Relaxed structures: P4/nmm Ta2Se(001) on P41212 Ti5Si4(001)

4 cells of Ta2Se(001) on 1 of Ti5Si4(001), with [010] along [100]; the film is strained by −0.8% and −0.8% in the plane and +0.9% along its normal. The learned potential PET-MAD placed the film on the substrate, for up to three pairs of terminations. DFT then relaxed up to 6 Å on each side of the interface, with the rest of the substrate held and the rest of the film rigid, and the same atoms of each slab alone.

The interface (16 Se, 16 Si, 32 Ta and 20 Ti atoms), relaxed in r2SCAN+rVV10:
84
Lattice="6.6787 0 0 0 6.6787 0 0 0 44.8" pbc="T T F"
Si 5.155 2.876 7.194
Ti 3.333 1.014 7.282
Si 1.514 5.889 7.573
Ti 6.627 1.047 8.036
Ti 3.359 4.354 8.1
Si 1.943 2.44 8.75
Si 4.739 6.331 8.82
Ti 6.653 4.37 9.092
Ti 4.477 2.185 9.609
Ti 2.342 0.051 10.049
Si 0.281 2.024 10.374
Si 4.305 4.701 10.511
Ti 2.358 3.323 11.107
Ti 5.69 0.028 11.158
Si 0.943 5.302 11.684
Si 3.647 1.339 11.877
Ti 5.646 3.322 12.242
Ti 1.143 1.143 12.632
Ti 3.322 5.646 13.021
Si 1.341 3.658 13.4
Si 5.298 0.947 13.576
Ti 0.028 5.686 14.106
Ti 3.307 2.345 14.194
Si 4.707 4.293 14.733
Si 2.006 0.293 14.917
Ti 0.037 2.341 15.213
Ti 2.183 4.473 15.694
Ti 4.392 6.662 16.082
Si 6.335 4.737 16.423
Si 2.342 1.991 16.563
Ti 4.401 3.266 17.137
Ti 1.127 6.585 17.323
Si 5.903 1.405 17.651
Si 3.1 5.229 17.982
Ti 0.847 3.42 18.193
Ti 5.431 5.632 18.643
Se 2.008 0.485 20.29
Se 5.405 3.729 20.304
Se 2.112 3.808 20.394
Se 5.379 0.559 20.509
Ta 0.39 5.468 21.532
Ta 0.408 2.164 21.623
Ta 3.707 5.497 21.6
Ta 3.665 2.147 21.686
Ta 2.039 0.473 23.27
Ta 5.389 0.474 23.289
Ta 2.035 3.83 23.278
Ta 5.38 3.834 23.265
Ta 0.373 2.155 24.813
Ta 3.713 2.155 24.813
Ta 0.373 5.494 24.813
Ta 3.713 5.494 24.813
Ta 2.043 0.485 26.454
Ta 5.382 0.485 26.454
Ta 2.043 3.825 26.454
Ta 5.382 3.825 26.454
Se 0.373 2.155 27.683
Se 3.713 2.155 27.683
Se 0.373 5.494 27.683
Se 3.713 5.494 27.683
Se 2.043 0.485 30.482
Se 5.382 0.485 30.482
Se 2.043 3.825 30.482
Se 5.382 3.825 30.482
Ta 0.373 2.155 31.711
Ta 3.712 2.155 31.711
Ta 0.373 5.494 31.711
Ta 3.712 5.494 31.711
Ta 2.043 0.485 33.352
Ta 5.382 0.485 33.352
Ta 2.043 3.825 33.352
Ta 5.382 3.825 33.352
Ta 0.374 2.155 34.879
Ta 3.713 2.155 34.879
Ta 0.374 5.495 34.879
Ta 3.713 5.495 34.879
Ta 2.04 0.482 36.493
Ta 5.38 0.482 36.493
Ta 2.04 3.822 36.493
Ta 5.38 3.822 36.493
Se 0.371 2.157 37.717
Se 3.71 2.157 37.717
Se 0.371 5.496 37.717
Se 3.71 5.496 37.717

The strained slab of P4/nmm Ta2Se(001) alone (16 Se and 32 Ta atoms), relaxed in r2SCAN+rVV10:
48
Lattice="6.6787 0 0 0 6.6787 0 0 0 30.72" pbc="T T F"
Se 2.025 0.517 6.683
Se 5.365 0.517 6.683
Se 2.025 3.856 6.683
Se 5.365 3.856 6.683
Ta 0.355 2.187 7.928
Ta 3.695 2.187 7.928
Ta 0.355 5.526 7.928
Ta 3.695 5.526 7.928
Ta 2.026 0.517 9.554
Ta 5.365 0.517 9.554
Ta 2.026 3.857 9.554
Ta 5.365 3.857 9.554
Ta 0.356 2.187 11.091
Ta 3.696 2.187 11.091
Ta 0.356 5.526 11.091
Ta 3.696 5.526 11.091
Ta 2.026 0.517 12.732
Ta 5.365 0.517 12.732
Ta 2.026 3.856 12.732
Ta 5.365 3.856 12.732
Se 0.356 2.187 13.961
Se 3.696 2.187 13.961
Se 0.356 5.526 13.961
Se 3.696 5.526 13.961
Se 2.026 0.517 16.76
Se 5.365 0.517 16.76
Se 2.026 3.856 16.76
Se 5.365 3.856 16.76
Ta 0.356 2.187 17.989
Ta 3.695 2.187 17.989
Ta 0.356 5.526 17.989
Ta 3.695 5.526 17.989
Ta 2.026 0.517 19.63
Ta 5.365 0.517 19.63
Ta 2.026 3.856 19.63
Ta 5.365 3.856 19.63
Ta 0.357 2.187 21.158
Ta 3.696 2.187 21.158
Ta 0.357 5.526 21.158
Ta 3.696 5.526 21.158
Ta 2.023 0.514 22.771
Ta 5.362 0.514 22.771
Ta 2.023 3.853 22.771
Ta 5.362 3.853 22.771
Se 0.354 2.188 23.995
Se 3.693 2.188 23.995
Se 0.354 5.528 23.995
Se 3.693 5.528 23.995

The interface (16 Se, 16 Si, 32 Ta and 20 Ti atoms), relaxed in r2SCAN+rVV10:
84
Lattice="6.6787 0 0 0 6.6787 0 0 0 44.8" pbc="T T F"
Si 1.491 5.889 7.273
Ti 6.576 0.994 7.582
Ti 3.288 4.314 7.656
Si 1.992 2.284 8.166
Si 4.603 6.37 8.253
Ti 6.668 4.422 8.789
Ti 4.501 2.222 9.061
Ti 2.328 0.037 9.617
Si 0.287 2.022 9.853
Si 4.299 4.702 9.996
Ti 5.675 0.031 10.636
Ti 2.348 3.311 10.576
Si 0.927 5.298 11.211
Si 3.656 1.354 11.371
Ti 5.639 3.318 11.737
Ti 1.143 1.149 12.138
Ti 3.322 5.646 12.52
Si 1.33 3.642 12.898
Si 5.304 0.951 13.069
Ti 0.018 5.678 13.625
Ti 3.307 2.34 13.681
Si 4.717 4.282 14.223
Si 2.004 0.279 14.396
Ti 0.036 2.328 14.759
Ti 2.192 4.465 15.205
Ti 4.362 6.647 15.5
Si 6.331 4.732 15.971
Si 2.403 1.929 16.066
Ti 4.354 3.322 16.621
Ti 1.093 6.574 16.763
Si 5.822 1.295 17.091
Si 3.117 5.334 17.514
Ti 0.984 3.335 17.658
Ti 3.375 1.066 18.351
Ti 5.472 5.628 18.39
Si 5.448 2.88 18.763
Se 1.405 0.924 20.064
Se 1.407 4.338 20.155
Se 4.796 0.861 20.415
Se 4.671 4.344 20.546
Ta 6.507 2.604 21.382
Ta 6.508 5.941 21.514
Ta 3.028 2.594 21.558
Ta 2.978 5.981 21.576
Ta 1.419 0.959 23.179
Ta 4.764 0.96 23.205
Ta 1.42 4.275 23.192
Ta 4.768 4.284 23.235
Ta 3.09 2.62 24.736
Ta 6.43 2.62 24.736
Ta 3.09 5.959 24.736
Ta 6.43 5.959 24.736
Ta 1.421 0.95 26.377
Ta 4.76 0.95 26.377
Ta 1.421 4.289 26.377
Ta 4.76 4.289 26.377
Se 3.091 2.62 27.607
Se 6.43 2.62 27.607
Se 3.091 5.959 27.607
Se 6.43 5.959 27.607
Se 1.421 0.95 30.405
Se 4.76 0.95 30.405
Se 1.421 4.289 30.405
Se 4.76 4.289 30.405
Ta 3.09 2.62 31.634
Ta 6.43 2.62 31.634
Ta 3.09 5.959 31.634
Ta 6.43 5.959 31.634
Ta 1.421 0.95 33.275
Ta 4.76 0.95 33.275
Ta 1.421 4.289 33.275
Ta 4.76 4.289 33.275
Ta 3.091 2.62 34.803
Ta 6.431 2.62 34.803
Ta 3.091 5.959 34.803
Ta 6.431 5.959 34.803
Ta 1.418 0.947 36.417
Ta 4.757 0.947 36.417
Ta 1.418 4.286 36.417
Ta 4.757 4.286 36.417
Se 3.088 2.622 37.641
Se 6.427 2.622 37.641
Se 3.088 5.961 37.641
Se 6.427 5.961 37.641

The interface (16 Se, 16 Si, 32 Ta and 20 Ti atoms), relaxed in r2SCAN+rVV10:
84
Lattice="6.6787 0 0 0 6.6787 0 0 0 44.8" pbc="T T F"
Ti 2.132 4.404 7.125
Si 6.331 4.856 7.583
Ti 4.28 6.627 7.701
Si 2.535 1.927 7.902
Ti 4.421 3.428 8.454
Ti 1.062 0.031 8.556
Si 5.739 1.372 9.172
Si 3 5.273 9.307
Ti 1.044 3.377 9.567
Ti 5.541 5.537 10.028
Ti 3.379 1.022 10.454
Si 5.352 3.057 10.805
Si 1.37 5.729 10.981
Ti 6.655 0.992 11.532
Ti 3.367 4.324 11.624
Si 1.964 2.391 12.127
Si 4.679 6.374 12.304
Ti 6.662 4.372 12.683
Ti 4.483 2.196 13.072
Ti 2.32 0.016 13.501
Si 0.34 1.983 13.829
Si 4.298 4.722 14.015
Ti 2.341 3.332 14.545
Ti 5.68 0.044 14.63
Si 0.941 5.318 15.204
Si 3.631 1.365 15.371
Ti 5.733 3.278 15.602
Ti 1.134 1.175 16.161
Ti 3.349 5.648 16.453
Si 1.449 3.714 16.905
Si 5.308 0.955 17.007
Ti 6.64 5.611 17.658
Ti 3.274 2.207 17.835
Si 4.737 4.14 17.854
Si 1.961 0.15 18.373
Ti 6.63 2.551 18.541
Se 3.383 1.152 20.391
Se 0.003 4.458 20.353
Se 3.353 4.478 20.431
Se 6.645 1.079 20.549
Ta 1.696 2.808 21.599
Ta 1.716 6.134 21.587
Ta 5.027 2.833 21.696
Ta 4.972 6.137 21.711
Ta 0.022 1.141 23.329
Ta 3.344 1.139 23.32
Ta 0.021 4.475 23.304
Ta 3.34 4.477 23.314
Ta 1.682 2.807 24.851
Ta 5.021 2.807 24.851
Ta 1.682 6.146 24.851
Ta 5.021 6.146 24.851
Ta 0.012 1.137 26.492
Ta 3.352 1.137 26.492
Ta 0.012 4.476 26.492
Ta 3.352 4.476 26.492
Se 1.682 2.807 27.721
Se 5.021 2.807 27.721
Se 1.682 6.146 27.721
Se 5.021 6.146 27.721
Se 0.012 1.137 30.52
Se 3.352 1.137 30.52
Se 0.012 4.476 30.52
Se 3.352 4.476 30.52
Ta 1.682 2.807 31.749
Ta 5.021 2.807 31.749
Ta 1.682 6.146 31.749
Ta 5.021 6.146 31.749
Ta 0.012 1.137 33.39
Ta 3.352 1.137 33.39
Ta 0.012 4.476 33.39
Ta 3.352 4.476 33.39
Ta 1.683 2.807 34.918
Ta 5.022 2.807 34.918
Ta 1.683 6.146 34.918
Ta 5.022 6.146 34.918
Ta 0.01 1.134 36.531
Ta 3.349 1.134 36.531
Ta 0.01 4.473 36.531
Ta 3.349 4.473 36.531
Se 1.68 2.808 37.755
Se 5.019 2.808 37.755
Se 1.68 6.148 37.755
Se 5.019 6.148 37.755
